Relaxed structures from a DFT study of an ordered monolayer of the alcohol C18H38O (R-OH → RO* + H*, R = octadecyl, H* on a surface anion) on bare monoclinic HfO2(001)

They can include metastable forms, forms that only their symmetry keeps from distorting, and reference structures, such as a clean host or a free molecule. Many lattices were held, and may come from another functional. Learned potentials proposed many of the starting structures, and made any amorphous part.

A slab (18 C, 38 H, 8 Hf and 17 O atoms), relaxed in rev-vdW-DF2 with the first 6 atoms held:
81
Lattice="5.0895 0 0 0 5.1842 0 0 0 54" pbc="T T F"
O 4.043 3.686 1
O 1.29 1.035 1.263
Hf 2.806 4.949 1.895
Hf 0.106 2.399 2.099
O 1.55 3.67 2.667
O 3.633 1.3 2.998
O 3.939 3.972 3.565
O 0.858 1.612 4.017
Hf 2.489 2.799 4.457
Hf 4.743 0.215 4.834
O 1.26 4.189 5.27
O 3.166 1.28 5.737
O 3.626 3.815 6.129
O 0.408 0.94 6.738
Hf 2.086 4.956 7.063
Hf 4.35 2.413 7.513
O 0.882 3.554 7.918
O 2.766 1.311 8.385
O 3.205 3.966 8.687
O 5.048 1.768 9.513
Hf 1.728 2.779 9.806
Hf 3.808 0.212 10.022
O 0.553 4.439 10.593
O 2.383 1.237 10.94
H 1.213 5.134 10.903
O 3.05 3.796 11.205
H 3.974 2.404 12.417
C 3.506 3.405 12.501
H 4.297 4.112 12.817
H 1.398 0.066 13.144
H 1.572 2.736 13.17
C 2.401 3.364 13.547
C 1.883 4.733 13.991
H 2.744 0.188 14.274
H 2.808 2.83 14.427
H 4.932 1.292 14.791
H 0.077 3.96 14.908
C 0.916 4.633 15.171
C 0.358 0.793 15.637
H 1.194 1.463 15.918
H 1.43 4.142 16.021
H 3.632 0.014 16.524
H 3.453 2.54 16.516
C 4.483 0.659 16.817
C 3.952 1.993 17.34
H 4.993 0.123 17.642
H 4.802 2.632 17.651
H 2.128 1.195 18.191
H 1.937 3.712 18.207
C 2.975 1.837 18.505
C 2.435 3.165 19.032
H 3.474 1.291 19.33
H 3.28 3.808 19.348
H 0.612 2.357 19.88
H 0.407 4.874 19.893
C 1.455 3.004 20.194
C 0.909 4.331 20.719
H 1.954 2.461 21.021
H 1.752 4.978 21.033
H 3.966 0.85 21.585
H 4.178 3.523 21.572
C 5.021 4.169 21.884
C 4.476 0.313 22.41
H 0.231 0.963 22.711
H 0.435 3.627 22.709
H 2.441 2.01 23.258
H 2.67 4.684 23.288
C 3.51 0.158 23.584
C 2.959 1.491 24.089
H 3.801 2.151 24.373
H 4.023 4.819 24.416
H 0.954 3.216 24.923
H 1.151 0.704 24.989
C 1.999 1.358 25.272
C 1.46 2.703 25.762
H 2.309 3.353 26.043
H 2.511 0.841 26.107
H 4.722 1.941 26.68
C 0.497 2.574 26.941
H 0.11 3.556 27.258
H 0.994 2.114 27.81

A slab (18 C, 38 H, 8 Hf and 17 O atoms), relaxed in rev-vdW-DF2 with the first 6 atoms held:
81
Lattice="5.0895 0 0 0 5.1842 0 0 0 54" pbc="T T F"
O 4.043 3.686 1
O 1.29 1.035 1.263
Hf 2.806 4.949 1.895
Hf 0.106 2.399 2.099
O 1.55 3.67 2.667
O 3.633 1.3 2.998
O 3.94 3.972 3.565
O 0.857 1.614 4.02
Hf 2.489 2.801 4.458
Hf 4.746 0.212 4.835
O 1.265 4.195 5.263
O 3.166 1.28 5.742
O 3.626 3.81 6.13
O 0.403 0.929 6.742
Hf 2.092 4.963 7.065
Hf 4.324 2.388 7.513
O 0.883 3.54 7.9
O 2.779 1.278 8.396
O 3.21 3.951 8.687
O 5.038 1.768 9.514
Hf 1.637 2.904 9.806
Hf 3.893 0.147 10.008
O 0.532 4.429 10.51
H 1.621 0.505 11.026
O 2.325 1.229 10.994
O 3.038 3.801 11.224
H 4.027 2.404 12.391
C 3.53 3.389 12.501
H 4.312 4.106 12.819
H 1.636 2.641 13.205
H 1.353 5.132 13.161
C 2.445 3.303 13.565
C 1.879 4.653 14.007
H 2.714 0.149 14.268
H 2.889 2.792 14.442
H 4.917 1.172 14.822
H 0.105 3.839 14.949
C 0.932 4.531 15.201
C 0.352 0.682 15.668
H 1.18 1.365 15.943
H 1.468 4.054 16.045
H 3.448 2.419 16.555
H 3.634 5.077 16.562
C 4.485 0.54 16.852
C 3.952 1.873 17.377
H 5 0.005 17.675
H 4.803 2.514 17.682
H 2.13 1.084 18.243
H 1.949 3.602 18.251
C 2.982 1.723 18.549
C 2.452 3.057 19.075
H 3.484 1.177 19.372
H 3.304 3.697 19.379
H 0.63 2.269 19.941
H 0.45 4.789 19.944
C 1.481 2.909 20.246
C 0.95 4.244 20.769
H 1.984 2.366 21.071
H 1.801 4.883 21.076
H 4.023 0.782 21.639
H 4.218 3.452 21.633
C 5.068 4.094 21.939
C 4.534 0.243 22.463
H 0.294 0.889 22.76
H 0.481 3.551 22.764
H 2.505 1.947 23.309
H 2.73 4.619 23.35
C 3.571 0.095 23.641
C 3.021 1.43 24.143
H 3.864 2.09 24.425
H 4.086 4.758 24.474
H 1.208 0.653 25.041
H 1.026 3.165 24.978
C 2.06 1.301 25.325
C 1.531 2.649 25.817
H 2.384 3.294 26.095
H 2.57 0.78 26.16
H 4.793 1.893 26.742
C 0.571 2.525 26.998
H 0.187 3.509 27.314
H 1.07 2.065 27.867

A slab (18 C, 38 H, 8 Hf and 17 O atoms), relaxed in rev-vdW-DF2 with the first 6 atoms held:
81
Lattice="5.0895 0 0 0 5.1842 0 0 0 54" pbc="T T F"
O 4.043 3.686 1
O 1.29 1.035 1.263
Hf 2.806 4.949 1.895
Hf 0.106 2.399 2.099
O 1.55 3.67 2.667
O 3.633 1.3 2.998
O 3.939 3.972 3.565
O 0.857 1.612 4.019
Hf 2.49 2.798 4.457
Hf 4.743 0.214 4.835
O 1.262 4.191 5.266
O 3.164 1.279 5.74
O 3.627 3.813 6.127
O 0.404 0.932 6.74
Hf 2.086 4.952 7.061
Hf 4.348 2.41 7.514
O 0.885 3.544 7.909
O 2.76 1.306 8.39
O 3.205 3.961 8.687
O 5.043 1.77 9.509
Hf 1.721 2.781 9.805
Hf 3.794 0.218 10.017
O 0.54 4.448 10.564
H 1.198 5.157 10.848
O 2.377 1.24 10.957
O 3.04 3.79 11.185
C 3.262 3.683 12.596
H 3.499 2.625 12.827
H 4.161 4.283 12.84
H 1.589 4.99 12.851
C 2.073 4.182 13.421
H 1.324 3.375 13.537
H 3.241 0.352 14.621
H 0.733 0.873 14.706
C 2.456 4.771 14.781
H 2.902 4.005 15.446
C 1.253 0.246 15.459
H 0.521 4.657 15.763
H 2.351 1.881 16.349
H 4.965 2.408 16.398
C 1.596 1.132 16.657
C 0.37 1.851 17.219
H 2.074 0.529 17.454
H 4.718 1.104 17.562
H 1.419 3.568 18.014
H 4.032 4.068 18.059
C 0.682 2.818 18.359
C 4.529 3.531 18.892
H 1.174 2.27 19.187
H 3.795 2.778 19.241
H 0.462 0.087 19.678
H 3.071 0.562 19.722
C 4.823 4.513 20.024
C 3.571 0.026 20.554
H 0.232 3.977 20.856
H 2.844 4.449 20.898
H 4.571 1.776 21.347
H 2.087 2.225 21.399
C 3.852 1.008 21.691
C 2.595 1.691 22.227
H 4.358 0.474 22.52
H 1.877 0.921 22.572
H 3.587 3.445 23.018
H 1.102 3.88 23.089
C 2.875 2.671 23.365
C 1.618 3.346 23.912
H 3.391 2.138 24.188
H 0.906 2.572 24.258
H 2.609 5.1 24.701
H 0.125 0.348 24.801
C 1.903 4.323 25.052
C 0.648 4.99 25.614
H 2.427 3.789 25.869
H 5.032 4.212 25.961
H 1.637 1.556 26.407
H 4.218 1.971 26.548
C 0.94 0.774 26.76
C 4.771 1.425 27.331
H 1.474 0.233 27.563
H 4.086 0.667 27.747
H 5.009 2.141 28.134

A slab (36 C, 76 H, 24 Hf and 50 O atoms), relaxed in rev-vdW-DF2 with the first 18 atoms held:
186
Lattice="-10.179 5.1842 0 -5.0895 -5.1842 0 0 0 54" pbc="T T F"
O -11.226 -1.498 1
O -6.136 -1.498 1
O -11.226 3.686 1
O -13.978 1.035 1.263
O -8.889 1.035 1.263
O -3.799 1.035 1.263
Hf -12.462 -0.235 1.895
Hf -7.373 -0.235 1.895
Hf -2.283 -0.235 1.895
Hf -4.983 -2.785 2.099
Hf -10.072 2.399 2.099
Hf -4.983 2.399 2.099
O -8.629 -1.515 2.667
O -3.539 -1.515 2.667
O -8.629 3.67 2.667
O -6.546 -3.885 2.998
O -11.635 1.299 2.998
O -6.546 1.299 2.998
O -11.336 -1.217 3.579
O -6.241 -1.209 3.563
O -11.33 3.96 3.577
O -4.224 -3.582 4.015
O -9.311 1.595 3.997
O -4.23 1.616 4.006
Hf -7.7 -2.376 4.447
Hf -2.604 -2.384 4.471
Hf -7.691 2.785 4.463
Hf -5.425 -4.979 4.835
Hf -10.52 0.218 4.833
Hf -5.439 0.23 4.827
O -3.82 -0.968 5.249
O -8.938 -1.016 5.289
O -8.932 4.148 5.299
O -6.998 -3.888 5.733
O -7.015 1.277 5.726
O -12.093 1.276 5.75
O -6.566 -1.351 6.111
O -11.644 -1.371 6.175
O -1.476 -1.364 6.171
O -4.668 -4.248 6.701
O -9.727 0.977 6.692
O -4.673 0.965 6.728
Hf -13.192 -0.256 7.085
Hf -8.087 -0.233 7.083
Hf -3.025 -0.233 7.072
Hf -5.882 -2.795 7.427
Hf -10.91 2.369 7.529
Hf -5.818 2.42 7.56
O -4.23 -1.667 7.817
O -9.28 -1.618 7.979
O -9.372 3.634 8.003
O -7.417 -3.881 8.366
O -7.336 1.241 8.371
O -12.52 1.269 8.389
O -6.923 -1.272 8.716
O -12.092 -1.253 8.783
O -1.936 -1.261 8.788
O -5.076 -3.532 9.369
O -10.141 1.614 9.372
O -5.068 1.737 9.544
Hf -3.44 -2.448 9.681
Hf -8.393 -2.449 9.828
Hf -8.598 2.896 9.912
Hf -1.139 0.179 10
Hf -6.38 0.253 10.029
Hf -11.473 0.248 10.083
O -4.407 -0.794 10.538
O -9.663 -0.806 10.651
O -10.024 4.093 10.727
H -3.777 -0.058 10.84
H -9.015 -0.096 10.929
O -7.765 1.313 10.942
O -2.592 1.112 10.969
O -12.562 1.687 10.965
O -7.109 -1.388 11.203
O -12.509 -1.107 11.305
H -4.942 -2.736 12.475
C -7.237 -1.324 12.636
C -13.012 -0.982 12.647
H -13.636 -0.071 12.694
H -2.89 -1.663 12.82
H -5.438 -0.126 12.773
H -5.479 2.773 12.806
H -7.997 -0.559 12.884
H -8.574 3.335 12.861
H -7.595 -2.307 12.985
C -5.909 -0.977 13.303
C -4.928 -2.149 13.413
H -11.228 -0.064 13.432
C -11.888 -0.925 13.661
C -3.482 -1.736 13.75
H -11.03 2.254 13.771
C -5.966 2.985 13.777
H -6.633 2.128 13.989
H -3.627 1.577 14.067
H -5.308 -2.834 14.195
H -3.477 -0.726 14.196
H -6.126 -0.594 14.317
H -13.229 1.442 14.437
H -12.348 -0.704 14.644
C -2.784 -2.705 14.709
H -9.366 -1.184 14.651
C -11.437 2.604 14.741
H -11.145 3.668 14.823
C -10.001 -2.065 14.873
H -8.988 1.21 14.899
H -1.481 0.752 15.106
C -4.021 1.894 15.052
H -4.625 1.045 15.421
H -3.187 -2.549 15.73
H -7.398 -2.13 15.679
H -10.501 -1.834 15.835
C -9.288 1.703 15.846
H -8.839 2.715 15.818
H -11.241 0.794 15.914
C -10.812 1.814 15.894
C -7.947 -3.035 16.007
H -6.919 0.264 16.034
C -6.967 -4.2 16.114
H -14.531 -0.024 16.124
H -2.411 0.074 16.447
H -5.303 -2.975 16.754
H -11.113 2.281 16.853
H -8.345 -2.792 17.013
C -7.196 0.761 16.984
C -8.715 0.921 17.031
H -6.722 1.761 16.953
C -5.806 -3.913 17.063
H -4.832 -0.713 17.129
H -9.187 -0.08 17.069
C -14.956 0.145 17.133
H -12.373 -0.906 17.215
H -10.375 4.387 17.414
H -13.301 1.352 17.834
H -4.627 0.799 18.024
H -9.002 1.427 17.974
H -6.206 -3.719 18.078
C -5.097 -0.201 18.077
C -13.824 0.419 18.121
H -2.693 -1.603 18.232
H -7.093 -1.036 18.19
C -12.812 -0.721 18.216
C -6.616 -0.038 18.153
H -10.259 -1.831 18.356
H -8.251 3.532 18.495
H -11.141 0.457 18.923
H -2.53 -0.088 19.128
H -6.88 0.462 19.106
H -14.254 0.607 19.125
C -2.975 -1.1 19.178
C -11.69 -0.457 19.218
H -4.948 -1.985 19.296
C -10.708 -1.62 19.348
C -4.497 -0.976 19.25
H -10.712 2.731 19.364
H -8.184 -2.756 19.478
H -6.172 2.648 19.632
H -9.034 -0.459 20.077
H -4.776 -0.473 20.198
H -12.132 -0.241 20.211
H -10.596 4.261 20.243
C -11.018 3.239 20.3
C -2.364 -1.861 20.355
C -9.59 -1.372 20.361
H -12.967 2.302 20.395
H -6.086 -3.672 20.541
C -8.616 -2.544 20.477
H -8.547 1.921 20.51
H -4.086 1.728 20.763
H -6.928 -1.396 21.195
H -2.666 -1.37 21.301
H -10.035 -1.165 21.354
C -8.879 2.433 21.429
H -8.434 3.443 21.424
C -6.506 -3.49 21.549
C -7.481 -2.314 21.474
H -10.824 1.485 21.549
C -10.404 2.506 21.494
H -1.976 0.778 21.814
H -4.783 -2.377 22.293
H -8.458 1.884 22.286
H -10.713 3.015 22.427
C -5.368 -3.276 22.545
H -7.906 -2.123 22.478
H -4.674 -4.133 22.557
H -5.757 -3.146 23.568

A slab (36 C, 76 H, 24 Hf and 50 O atoms), relaxed in rev-vdW-DF2 with the first 18 atoms held:
186
Lattice="-10.179 5.1842 0 -5.0895 -5.1842 0 0 0 54" pbc="T T F"
O -11.226 -1.498 1
O -6.136 -1.498 1
O -11.226 3.686 1
O -13.978 1.035 1.263
O -8.889 1.035 1.263
O -3.799 1.035 1.263
Hf -12.462 -0.235 1.895
Hf -7.373 -0.235 1.895
Hf -2.283 -0.235 1.895
Hf -4.983 -2.785 2.099
Hf -10.072 2.399 2.099
Hf -4.983 2.399 2.099
O -8.629 -1.515 2.667
O -3.539 -1.515 2.667
O -8.629 3.67 2.667
O -6.546 -3.885 2.998
O -11.635 1.299 2.998
O -6.546 1.299 2.998
O -11.339 -1.223 3.599
O -6.245 -1.208 3.565
O -11.333 3.963 3.564
O -4.218 -3.582 3.984
O -9.301 1.582 3.996
O -4.217 1.592 3.997
Hf -7.694 -2.386 4.456
Hf -2.61 -2.38 4.454
Hf -7.705 2.796 4.477
Hf -5.423 -4.962 4.81
Hf -10.514 0.219 4.838
Hf -5.443 0.228 4.836
O -8.959 -1.055 5.32
O -3.855 -1.004 5.291
O -8.932 4.172 5.275
O -6.998 -3.898 5.738
O -12.078 1.288 5.714
O -7.018 1.279 5.763
O -6.563 -1.35 6.108
O -1.487 -1.357 6.132
O -11.677 -1.371 6.229
O -4.628 -4.19 6.631
O -9.733 0.969 6.69
O -4.648 1.035 6.71
Hf -8.101 -0.252 7.077
Hf -13.222 -0.237 7.11
Hf -2.994 -0.21 7.059
Hf -5.794 -2.775 7.483
Hf -10.979 2.368 7.469
Hf -5.879 2.388 7.567
O -9.38 3.59 7.93
O -9.396 -1.559 8.048
O -4.281 -1.476 7.959
O -12.514 1.29 8.298
O -7.383 -3.906 8.386
O -7.431 1.261 8.412
O -6.959 -1.293 8.646
O -1.878 -1.238 8.749
O -12.132 -1.236 8.946
O -4.968 -3.565 9.266
O -10.192 1.587 9.395
O -5.025 1.575 9.499
Hf -8.406 -2.555 9.608
Hf -8.595 2.783 9.807
Hf -3.625 -2.08 9.896
Hf -0.978 0.097 10.042
Hf -6.515 0.221 10.115
Hf -11.668 0.468 10.114
O -9.598 4.252 10.7
O -5.191 -1.143 10.769
O -8.245 -0.915 10.833
O -6.977 -3.374 11.001
O -12.914 1.672 10.956
O -7.506 1.696 11.047
H -6.339 -2.624 11.172
O -2.496 -0.748 11.197
H -9.073 -0.491 11.203
O -10.721 -0.35 11.637
H -4.229 0.734 12.184
C -2.716 -0.728 12.63
H -3.003 -1.756 12.92
H -9.865 -1.641 13.007
C -10.509 -0.739 12.998
H -12.993 0.625 12.951
H -1.742 -0.517 13.108
C -3.784 0.283 13.087
H -7.26 3.37 13.169
H -5.367 -1.161 13.377
H -6.356 1.165 13.364
H -9.951 0.076 13.499
H -3.305 1.113 13.636
C -11.809 -1.024 13.722
H -5.095 -3.804 13.936
C -4.905 -0.327 13.938
C -12.709 0.191 13.924
H -9.414 4.203 14.165
C -5.968 0.713 14.298
H -12.15 0.981 14.464
H -8.543 1.717 14.466
H -7.652 -0.63 14.564
H -11.547 -1.457 14.707
C -13.969 -0.171 14.701
C -4.741 -4.182 14.917
H -4.48 -0.771 14.861
H -5.485 1.54 14.854
H -7.228 -2.965 15.1
C -7.156 0.192 15.116
H -1.403 -0.203 15.317
H -4.192 -3.341 15.384
C -8.172 1.298 15.422
H -10.682 2.432 15.547
H -13.69 -0.596 15.686
C -5.935 -4.555 15.789
H -9.901 0.037 15.802
H -7.651 2.133 15.928
C -6.886 -3.396 16.061
H -6.793 -0.253 16.064
H -9.4 -2.233 16.202
C -9.367 0.879 16.281
H -3.541 0.555 16.386
C -10.347 2.03 16.524
H -6.338 -2.583 16.573
H -2.684 -1.966 16.611
H -0.479 0.224 16.753
H -12.113 0.82 16.861
C -3.005 1.378 16.897
H -9.814 2.864 17.02
C -9.065 -2.662 17.167
H -11.604 -1.525 17.278
H -9.009 0.488 17.254
C -11.572 1.648 17.357
H -5.718 1.275 17.464
C -2.356 -2.371 17.589
H -8.534 -1.843 17.689
H -4.89 -1.178 17.706
H -4.126 -3.574 17.91
H -2.659 0.953 17.86
C -5.193 2.1 17.984
H -1.817 -1.543 18.09
C -11.262 -1.943 18.245
H -11.241 1.247 18.335
C -3.583 -2.753 18.417
H -8.72 4.375 18.377
H -7.915 1.999 18.563
C -4.545 -1.593 18.674
H -10.732 -1.116 18.756
H -7.087 -0.422 18.852
H -6.298 -2.813 19.015
H -4.857 1.676 18.951
C -7.384 2.824 19.075
H -4.002 -0.768 19.174
C -8.357 3.969 19.342
H -3.252 -3.171 19.389
C -5.753 -1.993 19.52
H -0.68 -0.044 19.509
H -10.095 2.735 19.714
C -6.724 -0.848 19.809
H -12.907 -0.383 19.832
H -9.272 0.271 19.993
H -7.039 2.404 20.04
H -8.44 -2.116 20.156
C -9.551 3.565 20.205
H -6.185 -0.026 20.318
H -5.399 -2.42 20.478
C -10.518 4.716 20.474
H -2.853 0.693 20.568
C -7.918 -1.281 20.661
H -2.093 -1.695 20.802
C -8.921 -0.166 20.949
H -4.887 -4.832 20.986
H -11.489 0.941 21.117
H -10.629 -1.46 21.212
H -9.186 3.159 21.168
C -1.557 -0.867 21.307
C -2.525 0.291 21.545
H -8.415 0.659 21.487
H -7.549 -1.693 21.62
C -10.128 -0.64 21.76
H -4.306 -0.919 21.899
H -7.074 -4.067 22.042
C -11.134 0.474 22.051
H -11.401 3.911 22.281
C -3.745 -0.099 22.378
H -4.435 0.749 22.508
H -12.015 0.097 22.594
H -9.776 -1.082 22.711
H -10.678 1.271 22.66
H -3.445 -0.446 23.38

A slab (36 C, 76 H, 24 Hf and 50 O atoms), relaxed in rev-vdW-DF2 with the first 18 atoms held:
186
Lattice="-10.179 5.1842 0 -5.0895 -5.1842 0 0 0 54" pbc="T T F"
O -11.226 -1.498 1
O -6.136 -1.498 1
O -11.226 3.686 1
O -13.978 1.035 1.263
O -8.889 1.035 1.263
O -3.799 1.035 1.263
Hf -12.462 -0.235 1.895
Hf -7.373 -0.235 1.895
Hf -2.283 -0.235 1.895
Hf -4.983 -2.785 2.099
Hf -10.072 2.399 2.099
Hf -4.983 2.399 2.099
O -8.629 -1.515 2.667
O -3.539 -1.515 2.667
O -8.629 3.67 2.667
O -6.546 -3.885 2.998
O -11.635 1.299 2.998
O -6.546 1.299 2.998
O -11.333 -1.221 3.566
O -6.246 -1.225 3.593
O -11.332 3.974 3.565
O -4.215 -3.596 3.995
O -9.309 1.602 3.987
O -4.212 1.582 3.997
Hf -7.7 -2.392 4.472
Hf -2.601 -2.391 4.456
Hf -7.696 2.799 4.454
Hf -5.437 -4.961 4.836
Hf -10.512 0.22 4.813
Hf -5.422 0.214 4.837
O -3.862 -1.054 5.314
O -8.93 -1.015 5.27
O -8.944 4.171 5.298
O -12.089 1.28 5.737
O -6.989 1.282 5.714
O -7.015 -3.91 5.762
O -11.667 -1.367 6.136
O -1.469 -1.357 6.113
O -6.583 -1.379 6.212
O -9.723 0.983 6.644
O -4.641 -4.155 6.701
O -4.647 0.957 6.695
Hf -8.132 -0.254 7.103
Hf -3.01 -0.258 7.076
Hf -13.169 -0.212 7.061
Hf -10.872 2.415 7.493
Hf -5.898 2.354 7.47
Hf -5.881 -2.805 7.556
O -9.386 -1.613 7.918
O -4.302 -1.569 8.036
O -9.362 3.714 7.978
O -7.426 1.269 8.298
O -7.432 -3.931 8.406
O -12.462 1.275 8.39
O -1.865 -1.297 8.658
O -12.047 -1.252 8.761
O -7.046 -1.252 8.906
O -10.05 1.641 9.286
O -5.101 1.562 9.417
O -5.024 -3.621 9.468
Hf -3.325 -2.553 9.606
Hf -8.592 -2.412 9.788
Hf -8.7 3.109 9.922
Hf -11.144 0.101 10.031
Hf -1.418 0.225 10.116
Hf -6.583 0.44 10.105
O -9.578 -0.928 10.679
O -3.166 -0.888 10.807
O -10.253 4.073 10.804
O -7.495 -3.478 11.034
O -7.809 1.657 10.957
O -12.067 1.825 10.986
O -12.644 -0.73 11.214
H -11.43 2.572 11.172
H -3.965 -0.532 11.282
O -5.762 -0.568 11.603
H -4.983 -3.08 12.034
C -12.889 -0.473 12.62
H -13.962 -0.241 12.729
H -6.964 -1.726 12.829
C -5.94 -1.318 12.813
C -4.929 -2.448 12.944
H -12.317 0.429 12.893
H -6.645 2.929 12.934
H -3.912 -2.021 12.986
H -9.3 2.53 13.064
H -0.904 0.125 13.2
H -7.85 0.663 13.37
C -7.404 3.512 13.486
H -5.828 -0.627 13.671
H -7.22 -4.012 13.93
C -8.573 2.608 13.895
C -6.207 -4.428 14.087
C -5.15 -3.321 14.183
H -9.01 -1.566 14.209
C -8.126 1.202 14.292
H -4.191 -3.804 14.431
H -11.996 -1.299 14.399
H -11.844 3.21 14.384
H -10.17 0.53 14.571
H -9.117 3.082 14.733
H -7.207 1.263 14.908
H -5.38 -2.671 15.05
C -9.183 0.413 15.065
C -8.865 -1.079 15.194
H -2.984 -1.146 15.232
H -4.827 1.506 15.225
C -1.907 -1.4 15.301
C -1.069 -0.122 15.339
H -7.794 -1.211 15.445
H -10.193 4.779 15.52
H -12.482 1.05 15.638
H -10.777 -1.501 16.118
H -9.299 0.855 16.075
C -9.714 -1.784 16.249
H -1.362 0.478 16.222
C -4.518 1.877 16.224
H -5.708 -0.659 16.287
H -3.461 1.571 16.346
C -11.831 2.909 16.533
H -3.548 -3.31 16.587
C -12.65 1.621 16.574
H -10.753 2.659 16.574
H -8.025 4.084 16.884
H -6.42 1.568 17.199
H -9.43 -1.411 17.254
C -5.357 -0.307 17.277
C -5.374 1.218 17.304
H -6.661 -2.777 17.36
H -1.856 -1.687 17.448
H -4.317 -0.675 17.378
H -11.275 0.415 17.738
C -13.228 -0.523 17.824
C -12.338 0.72 17.769
H -14.29 -0.208 17.855
H -8.676 1.936 18.166
C -6.265 -2.448 18.34
H -7.258 -0.53 18.281
H -5.038 1.569 18.3
H -5.234 -2.849 18.399
C -6.225 -0.923 18.373
H -2.529 0.294 18.445
H -12.461 1.297 18.706
H -6.794 3.411 18.971
C -7.847 3.75 19.015
C -8.771 2.534 19.095
H -9.825 2.875 19.127
H -8.137 -2.64 19.405
H -5.86 -0.584 19.363
H -1.064 0.187 19.428
C -2.09 0.606 19.412
C -7.111 -3.054 19.459
H -3.405 -1.835 19.528
H -9.376 -0.158 19.484
H -13.026 -0.85 19.951
H -7.44 1.286 20.255
C -8.488 1.641 20.303
H -6.707 -2.734 20.439
C -9.426 0.439 20.417
H -1.965 -1.948 20.55
C -2.988 -1.523 20.506
H -3.927 0.426 20.533
H -10.472 0.795 20.488
H -4.315 -3.987 20.598
C -2.904 0.002 20.554
H -10.086 -2.224 20.806
H -8.559 2.247 21.227
H -8.076 -0.844 21.517
H -2.465 0.315 21.522
C -3.91 -3.649 21.567
C -3.837 -2.123 21.627
H -4.857 -1.698 21.574
C -9.112 -0.465 21.61
H -13.087 1.088 21.679
C -10.073 -1.646 21.751
H -11.105 -1.267 21.883
H -5.671 0.845 22.129
H -4.553 -4.061 22.361
H -9.133 0.136 22.54
H -3.428 -1.806 22.605
H -8.702 -2.978 22.754
C -9.723 -2.583 22.907
C -5.618 1.442 23.055
H -6.636 1.811 23.264
H -9.689 -2.003 23.847
H -5.331 0.764 23.873
